Relaxed surfaces of W3S4Se6 (C2)

Miller indices refer to the conventional cell with roughly a = 9.6 Å, b = 16.7 Å, c = 11.6 Å, beta = 98.0°. A slab's termination, or an adsorbate's site, needn't be the most stable one. Unless it was free, the lattice is the bulk crystal's, which may come from another functional.

A (001) slab (12 S, 18 Se and 9 W atoms), relaxed in r2SCAN+rVV10 with the first 9 atoms held:
39
Lattice="9.6219 0 0 4.7713 8.3555 0 0 0 23.0207" pbc="T T F"
Se 3.954 2.432 12.193
Se 8.745 5.217 12.186
Se 13.542 8.005 12.185
S 7.156 2.438 12.414
S 10.369 2.427 12.37
S 5.546 5.212 12.371
S 11.959 5.219 12.39
S 7.128 8.009 12.41
S 10.337 8.006 12.363
Se 4.077 6.993 7.322
Se 2.928 0.738 7.418
Se 6.486 2.889 7.41
Se 10.046 4.932 7.403
Se 9.369 0.797 8.178
Se 3.296 2.905 8.272
Se 10.561 7.071 8.28
Se 6.899 5.01 8.373
Se 7.3 1.482 9.096
Se 10.809 3.563 9.139
Se 4.784 5.72 9.161
Se 8.515 7.804 9.202
W 2.339 1.515 13.922
W 5.555 1.488 13.922
W 8.777 1.51 13.92
W 3.954 4.296 13.917
W 7.137 4.299 13.924
W 10.356 4.274 13.911
W 5.525 7.057 13.916
W 8.752 7.081 13.915
W 11.931 7.083 13.913
S 3.951 2.435 15.441
S 8.754 5.22 15.435
S 13.543 8.002 15.434
S 10.365 2.436 15.469
S 5.54 5.219 15.471
S 10.339 8 15.469
Se 7.159 2.433 15.643
Se 11.954 5.219 15.633
Se 7.13 8.001 15.637

A (100) slab (36 S, 54 Se and 27 W atoms), relaxed in r2SCAN+rVV10 with the first 39 atoms held:
117
Lattice="11.3898 0 0 0 16.6427 0 0 0 27.943" pbc="T T F"
S 8.68 0.909 12.147
S 8.677 6.458 12.145
S 8.656 12.001 12.149
W 10.169 2.769 12.394
W 10.158 8.317 12.391
W 10.156 13.859 12.392
Se 5.322 14.153 12.442
Se 5.333 1.652 12.475
Se 5.38 5.74 12.518
Se 5.364 9.95 12.485
Se 0.489 0.912 12.647
Se 0.487 6.46 12.644
Se 0.481 12.003 12.639
S 8.385 3.683 13.732
S 8.391 9.23 13.745
S 8.39 14.778 13.743
Se 4.226 0.188 13.972
Se 4.226 4.274 13.972
W 9.921 5.519 13.972
Se 4.226 8.499 13.972
W 9.921 11.068 13.972
Se 4.226 12.717 13.972
W 9.921 16.617 13.972
S 0.067 3.683 14.211
S 0.061 9.23 14.198
S 0.062 14.778 14.2
Se 7.964 0.912 15.296
Se 7.965 6.46 15.299
Se 7.972 12.003 15.304
Se 3.073 5.74 15.425
Se 3.12 1.652 15.468
W 9.673 2.769 15.549
Se 3.088 9.95 15.458
Se 3.131 14.153 15.501
W 9.685 8.317 15.552
W 9.687 13.859 15.551
S 11.162 0.909 15.796
S 11.166 6.458 15.798
S 11.186 12.001 15.794
Se 5.221 10.739 7.129
S 9.457 3.716 7.234
S 9.369 9.275 7.281
S 9.318 14.832 7.289
Se 6.082 2.745 7.483
Se 4.271 7.332 7.72
Se 1.228 9.332 7.75
Se 1.183 14.77 7.685
Se 1.302 3.737 7.783
Se 4.414 16.144 7.835
W 10.871 5.337 7.914
W 10.799 10.917 7.911
W 10.82 16.418 7.902
Se 5.567 9.202 8.685
Se 4.984 14.15 8.841
S 9.059 0.971 8.972
Se 4.719 5.499 9.04
S 9.061 6.5 8.971
S 8.995 12.049 9
Se 5.651 1.242 9.052
W 10.683 2.677 9.09
W 10.664 8.238 9.094
W 10.612 13.769 9.092
S 0.853 0.933 9.451
S 0.861 6.525 9.465
S 0.823 12.065 9.46
Se 8.756 3.681 10.489
Se 8.747 9.226 10.501
Se 4.235 10.363 10.515
Se 8.722 14.793 10.512
Se 4.014 2.294 10.681
W 10.414 0.045 10.76
W 10.424 5.589 10.76
W 10.4 11.138 10.765
Se 3.633 14.173 10.759
S 0.495 3.677 10.969
Se 3.622 6.198 11.036
S 0.481 9.234 10.967
S 0.448 14.767 10.952
Se 4.831 6.198 16.907
S 7.957 3.677 16.974
S 7.971 9.234 16.976
S 8.004 14.767 16.991
W 9.429 0.045 17.183
W 9.419 5.589 17.183
W 9.443 11.138 17.178
Se 4.82 14.173 17.184
Se 4.438 2.294 17.262
Se 11.096 9.226 17.442
Se 4.217 10.363 17.428
Se 11.121 14.793 17.431
Se 11.086 3.681 17.454
S 7.599 0.933 18.492
S 7.592 6.525 18.478
S 7.629 12.065 18.483
W 9.178 8.238 18.849
Se 2.802 1.242 18.891
W 9.16 2.677 18.853
Se 3.734 5.499 18.903
S 10.848 12.049 18.943
W 9.23 13.769 18.851
S 10.784 0.971 18.971
S 10.781 6.5 18.972
Se 3.468 14.15 19.102
Se 2.886 9.202 19.258
W 8.971 5.337 20.029
W 9.044 10.917 20.032
W 9.022 16.418 20.041
Se 4.039 16.144 20.108
Se 7.151 3.737 20.16
Se 4.182 7.332 20.223
Se 7.225 9.332 20.193
Se 7.269 14.77 20.258
Se 2.371 2.745 20.46
S 10.386 3.716 20.709
S 10.474 9.275 20.662
S 10.525 14.832 20.654
Se 3.232 10.739 20.814

A (011) slab (36 S, 54 Se and 27 W atoms), relaxed in r2SCAN+rVV10 with the first 39 atoms held:
117
Lattice="9.6614 0 0 1.7313 20.0925 0 0 0 28.488" pbc="T T F"
Se 9.537 7.693 12.032
S 3.108 7.592 12.189
S 6.315 7.568 12.224
Se 5.613 16.641 12.336
Se 10.438 16.678 12.322
W 3.099 5.203 12.44
W 6.333 5.181 12.432
W 9.527 5.187 12.423
S 4.708 3.574 13.183
S 7.933 3.556 13.203
Se 1.486 3.463 13.345
Se 4.709 9.989 13.587
S 7.937 9.889 13.741
S 1.483 9.866 13.774
Se 2.318 15.671 13.771
Se 7.153 15.671 13.811
Se 3.965 17.369 13.874
Se 8.796 17.377 13.88
W 1.501 7.485 13.976
W 4.698 7.478 13.987
W 7.93 7.499 13.993
Se 8.676 0.085 14.664
S 9.545 5.883 14.716
Se 5.644 20.063 14.67
S 3.091 5.859 14.751
Se 6.323 5.751 14.903
Se 9.543 12.287 15.15
S 3.096 12.191 15.29
S 6.321 12.178 15.314
W 3.099 9.799 15.549
W 6.333 9.788 15.532
W 9.527 9.779 15.546
Se 2.287 19.11 16.078
Se 2.234 0.683 16.178
Se 7.064 0.784 16.247
Se 7.184 19.148 16.187
S 4.716 8.177 16.272
S 7.923 8.155 16.306
Se 1.49 8.049 16.456
S 4.883 16.983 6.754
Se 4.711 0.799 7.324
S 1.665 17.302 7.351
S 1.502 0.647 7.485
S 7.907 0.573 7.461
Se 0.879 9.608 7.564
Se 5.64 9.533 7.65
W 3.649 18.527 7.908
W 6.17 18.557 7.906
Se 7.879 16.677 7.955
W 9.511 18.39 7.957
Se 9.53 3.048 8.92
Se 7.331 8.657 8.987
Se 8.899 10.423 9.029
S 3.102 3.028 9.079
S 6.327 2.96 9.102
Se 2.386 8.63 9.056
Se 4.041 10.3 9.202
W 9.51 0.541 9.303
W 6.338 0.573 9.341
W 3.106 0.652 9.362
Se 5.545 13.325 9.852
Se 10.392 13.371 9.872
S 9.652 18.992 10.145
S 6.421 19.065 10.134
Se 3.255 18.881 10.272
Se 4.715 5.392 10.49
S 7.929 5.284 10.627
S 1.486 5.275 10.653
W 1.502 2.884 10.868
W 4.697 2.886 10.881
W 7.932 2.893 10.889
Se 7.096 12.26 11.244
Se 2.264 12.318 11.304
Se 8.732 13.958 11.433
Se 3.932 13.977 11.45
S 9.548 1.255 11.591
S 3.092 1.277 11.67
Se 6.321 1.156 11.81
Se 4.707 14.549 16.668
S 1.461 14.478 16.898
S 7.956 14.501 16.859
Se 3.949 3.44 17.008
Se 8.718 3.459 17.116
W 1.494 12.087 17.096
W 4.694 12.067 17.085
W 7.937 12.11 17.107
S 9.538 10.476 17.844
S 3.088 10.453 17.864
Se 6.329 10.359 18.001
S 3.13 16.819 18.269
S 6.274 16.806 18.293
Se 9.533 17.029 18.371
Se 5.41 2.42 18.539
Se 0.669 2.522 18.539
Se 2.297 4.228 18.487
W 3.111 14.374 18.637
W 6.321 14.364 18.621
Se 7.058 4.106 18.654
W 9.52 14.428 18.671
Se 8.715 6.927 19.346
Se 3.808 7.188 19.416
S 4.711 12.746 19.383
S 7.944 12.78 19.426
Se 1.465 12.685 19.567
W 4.694 16.52 20.06
W 1.721 16.727 20.133
W 7.695 16.723 20.145
Se 0.615 5.992 20.826
Se 5.382 6.089 20.79
Se 7.086 7.676 20.863
Se 2.166 7.739 20.973
S 3.081 15.031 21.03
S 9.546 15.345 20.967
Se 6.314 14.955 21.19
Se 4.563 18.459 21.222
S 7.817 18.556 21.227
S 11.195 18.545 21.256

A (11-2) slab (36 S, 54 Se and 27 W atoms), relaxed in r2SCAN+rVV10 with the first 44 atoms held:
117
Lattice="9.6219 0 0 0.79 18.9259 0 0 0 29.6042" pbc="T T F"
Se 1.666 17.846 12.152
Se 6.609 0.541 12.294
Se 9.56 12.979 12.34
S 3.146 12.848 12.523
S 6.356 12.874 12.484
Se 3.735 2.674 12.795
W 1.548 11.192 13.166
W 4.769 11.206 13.184
W 7.949 11.208 13.179
S 1.556 8.794 13.323
S 4.769 8.807 13.284
Se 4.528 0.562 13.428
Se 7.974 8.685 13.464
Se 0.641 2.246 13.556
Se 7.333 4.314 14.029
Se 4.744 15.21 14.002
S 1.537 15.101 14.141
S 7.946 15.084 14.183
Se 8.185 2.228 14.686
Se 4.174 3.895 14.776
W 3.13 13.442 14.849
W 6.346 13.423 14.831
W 9.565 13.444 14.84
S 9.568 11.049 14.939
S 6.359 11.02 14.98
Se 3.147 10.915 15.123
Se 1.327 6.064 15.263
Se 9.535 17.454 15.653
S 3.127 17.334 15.818
S 6.336 17.339 15.798
Se 2.081 3.934 15.882
Se 7.732 5.555 16.004
Se 4.953 7.797 16.52
W 1.527 15.672 16.478
W 4.742 15.683 16.497
W 7.924 15.679 16.501
S 1.529 13.27 16.637
S 4.743 13.28 16.619
Se 7.947 13.151 16.779
Se 5.647 5.637 17.122
Se 3.92 0.77 17.31
Se 1.758 7.257 17.264
S 7.128 0.639 17.493
S 0.715 0.665 17.454
S 6.334 2.624 7.125
S 9.731 2.655 7.124
Se 3.416 2.744 7.166
Se 4.789 6.262 7.321
S 8.007 5.851 7.539
S 1.568 6.152 7.485
Se 9.807 15.196 7.513
W 0.213 4.421 8.315
W 6.159 4.438 8.269
W 3.178 4.636 8.399
Se 9.545 17.241 8.467
Se 3.656 14.641 8.811
Se 3.583 16.967 8.915
Se 9.557 8.446 9.039
S 3.16 8.382 9.211
S 6.395 8.354 9.174
Se 1.406 14.028 9.152
Se 6.913 14.758 9.583
W 1.57 6.72 9.905
W 4.775 6.74 9.905
W 7.966 6.67 9.878
Se 7.978 4.058 10.054
S 4.784 4.294 10.137
Se 6.958 18.762 10.118
S 1.618 4.249 10.177
Se 7.99 16.514 10.35
Se 4.772 10.739 10.687
S 1.545 10.629 10.824
S 7.976 10.612 10.848
Se 3.803 17.692 11.128
Se 0.197 1.073 11.542
W 6.379 8.948 11.51
W 3.147 8.98 11.531
W 9.582 8.957 11.527
S 6.386 6.547 11.678
S 9.56 6.549 11.661
Se 3.168 6.476 11.854
Se 8.453 9.288 17.939
W 6.316 17.907 18.141
W 3.1 17.928 18.155
W 9.544 17.921 18.154
S 6.327 15.509 18.294
S 9.544 15.523 18.253
Se 3.128 15.405 18.428
Se 9.332 7.171 18.457
Se 5.277 8.96 18.564
Se 8.781 3.024 18.894
Se 2.246 11 19.047
S 5.517 2.949 19.077
S 2.306 2.932 19.164
Se 3.191 8.947 19.701
W 0.715 1.165 19.785
W 7.121 1.237 19.8
W 3.953 1.259 19.834
Se 8.79 10.471 19.948
S 1.509 17.7 19.949
S 4.72 17.783 19.936
Se 7.916 17.643 20.09
Se 6.044 12.726 20.228
Se 2.532 12.416 20.932
Se 6.656 10.592 20.97
W 8.972 3.293 21.292
W 5.753 3.438 21.288
S 7.303 5.035 21.348
W 1.877 3.286 21.394
S 8.729 1.031 21.632
Se 9.143 14.419 21.576
S 5.577 1.142 21.673
Se 2.308 0.952 21.839
Se 6.905 14.018 21.99
Se 3.901 4.615 22.122
Se 0.669 12.449 22.319
S 0.613 4.825 22.524
